Relaxed surfaces of PbZrO3 (Amm2)

Miller indices refer to the conventional cell with roughly a = 4.2 Å, b = 6.0 Å, c = 6.1 Å. A slab's termination, or an adsorbate's site, needn't be the most stable one. Unless it was free, the lattice is the bulk crystal's, which may come from another functional.

A (100) slab (12 O, 4 Pb and 4 Zr atoms), relaxed in r2SCAN with the first 4 atoms held:
20
Lattice="4.2139 0 0 0.1842 8.4258 0 0 0 23.2682" pbc="T T F"
O 1.662 1.626 11.634
Pb 4.293 4.2 11.634
O 1.754 5.839 11.634
Pb 4.385 8.413 11.634
O 1.722 1.425 7.561
Pb 4.105 0.119 7.775
Zr 1.831 1.947 9.443
O 3.944 6.015 9.435
O 3.861 1.575 9.584
O 1.699 3.924 9.639
O 1.701 8.034 9.603
Zr 1.952 6.004 9.688
Zr 1.86 1.791 13.58
O 1.791 8.137 13.63
O 1.609 3.821 13.665
O 3.953 5.788 13.684
O 3.852 1.802 13.833
Zr 1.923 6.16 13.825
Pb 4.197 4.331 15.493
O 1.814 5.638 15.707

A (100) slab with H added as an adsorbate (1 H, 24 O, 8 Pb and 8 Zr atoms, net moment 1 μB), relaxed in r2SCAN with the first 24 atoms held:
41
Lattice="8.4278 0 0 0.1842 8.4258 0 0 0 23.2682" pbc="T T F"
O 1.722 1.425 6.311
O 5.936 1.425 6.311
Pb 4.105 0.119 6.525
Pb 8.319 0.119 6.525
Zr 1.831 1.947 8.193
Zr 6.045 1.947 8.193
O 3.944 6.015 8.185
O 8.158 6.015 8.185
O 3.861 1.575 8.334
O 8.075 1.575 8.334
O 1.699 3.924 8.389
O 5.912 3.924 8.389
Zr 1.952 6.004 8.438
Zr 6.166 6.004 8.438
O 1.701 8.034 8.353
O 5.915 8.034 8.353
O 1.662 1.626 10.384
O 5.876 1.626 10.384
Pb 4.293 4.2 10.384
Pb 8.507 4.2 10.384
O 1.754 5.839 10.384
O 5.968 5.839 10.384
Pb 4.385 8.413 10.384
Pb 8.599 8.413 10.384
Zr 6.094 1.806 12.324
O 1.545 3.818 12.312
O 8.187 5.96 12.337
Zr 1.891 1.738 12.364
O 3.937 5.668 12.354
O 1.925 8.113 12.417
O 5.97 8.099 12.379
O 8.082 1.716 12.537
O 5.971 3.856 12.494
Zr 6.209 6.112 12.506
O 3.89 1.905 12.602
Zr 1.882 6.123 12.554
Pb 4.015 4.207 14.175
Pb 0.414 3.807 14.383
O 1.991 5.466 14.436
O 5.791 5.884 14.557
H 5.503 6.641 15.074

A (100) slab with H added as an adsorbate (1 H, 24 O, 8 Pb and 8 Zr atoms, net moment 1 μB), relaxed in r2SCAN with the first 24 atoms held:
41
Lattice="8.4278 0 0 0.1842 8.4258 0 0 0 23.2682" pbc="T T F"
O 1.722 1.425 6.311
O 5.936 1.425 6.311
Pb 4.105 0.119 6.525
Pb 8.319 0.119 6.525
Zr 1.831 1.947 8.193
Zr 6.045 1.947 8.193
O 3.944 6.015 8.185
O 8.158 6.015 8.185
O 3.861 1.575 8.334
O 8.075 1.575 8.334
O 1.699 3.924 8.389
O 5.912 3.924 8.389
Zr 1.952 6.004 8.438
Zr 6.166 6.004 8.438
O 1.701 8.034 8.353
O 5.915 8.034 8.353
O 1.662 1.626 10.384
O 5.876 1.626 10.384
Pb 4.293 4.2 10.384
Pb 8.507 4.2 10.384
O 1.754 5.839 10.384
O 5.968 5.839 10.384
Pb 4.385 8.413 10.384
Pb 8.599 8.413 10.384
Zr 1.905 1.883 12.311
O 5.709 3.802 12.34
Zr 6.131 1.743 12.364
O 1.884 3.847 12.389
O 8.154 5.61 12.359
O 4.012 6.026 12.373
O 6.246 8.104 12.413
O 3.864 1.597 12.49
O 8.137 1.867 12.547
Zr 2.029 5.934 12.644
Zr 6.125 6.114 12.557
O 1.576 8.12 12.623
H 0.78 8.147 13.175
Pb 8.274 4.402 14.445
Pb 4.695 3.824 14.453
O 6.235 5.504 14.478
O 1.523 5.833 14.486

A (100) slab (24 O, 8 Pb and 8 Zr atoms), relaxed in r2SCAN with the first 24 atoms held:
40
Lattice="8.4278 0 0 0.1842 8.4258 0 0 0 23.2682" pbc="T T F"
O 1.722 1.425 6.311
O 5.936 1.425 6.311
Pb 4.105 0.119 6.525
Pb 8.319 0.119 6.525
Zr 1.831 1.947 8.193
Zr 6.045 1.947 8.193
O 3.944 6.015 8.185
O 8.158 6.015 8.185
O 3.861 1.575 8.334
O 8.075 1.575 8.334
O 1.699 3.924 8.389
O 5.912 3.924 8.389
Zr 1.952 6.004 8.438
Zr 6.166 6.004 8.438
O 1.701 8.034 8.353
O 5.915 8.034 8.353
O 1.662 1.626 10.384
O 5.876 1.626 10.384
Pb 4.293 4.2 10.384
Pb 8.507 4.2 10.384
O 1.754 5.839 10.384
O 5.968 5.839 10.384
Pb 4.385 8.413 10.384
Pb 8.599 8.413 10.384
Zr 1.859 1.787 12.33
Zr 6.071 1.794 12.331
O 1.59 3.819 12.421
O 5.837 3.824 12.413
O 3.948 5.775 12.415
O 1.797 8.136 12.384
O 5.994 8.135 12.372
O 8.168 5.8 12.455
O 3.849 1.808 12.575
O 8.066 1.792 12.586
Zr 1.927 6.162 12.57
Zr 6.13 6.157 12.58
Pb 8.427 4.324 14.231
Pb 4.174 4.342 14.26
O 1.85 5.623 14.454
O 5.984 5.66 14.462

A (100) slab with H added as an adsorbate (1 H, 24 O, 8 Pb and 8 Zr atoms, net moment 1 μB), relaxed in HSE06+D4 with the first 24 atoms held:
41
Lattice="8.4278 0 0 0.1842 8.4258 0 0 0 23.2682" pbc="T T F"
O 1.722 1.425 6.311
O 5.936 1.425 6.311
Pb 4.105 0.119 6.525
Pb 8.319 0.119 6.525
Zr 1.831 1.947 8.193
Zr 6.045 1.947 8.193
O 3.944 6.015 8.185
O 8.158 6.015 8.185
O 3.861 1.575 8.334
O 8.075 1.575 8.334
O 1.699 3.924 8.389
O 5.912 3.924 8.389
Zr 1.952 6.004 8.438
Zr 6.166 6.004 8.438
O 1.701 8.034 8.353
O 5.915 8.034 8.353
O 1.662 1.626 10.384
O 5.876 1.626 10.384
Pb 4.293 4.2 10.384
Pb 8.507 4.2 10.384
O 1.754 5.839 10.384
O 5.968 5.839 10.384
Pb 4.385 8.413 10.384
Pb 8.599 8.413 10.384
Zr 1.889 1.738 12.339
Zr 6.094 1.805 12.303
O 1.546 3.81 12.298
O 3.933 5.678 12.332
O 8.187 5.963 12.319
O 1.92 8.114 12.396
O 5.985 8.098 12.358
O 8.074 1.713 12.497
O 3.883 1.887 12.548
O 5.962 3.85 12.466
Zr 1.879 6.131 12.524
Zr 6.217 6.121 12.475
Pb 4.021 4.233 14.133
Pb 0.426 3.823 14.379
O 1.993 5.474 14.397
O 5.792 5.901 14.516
H 5.508 6.666 15.019
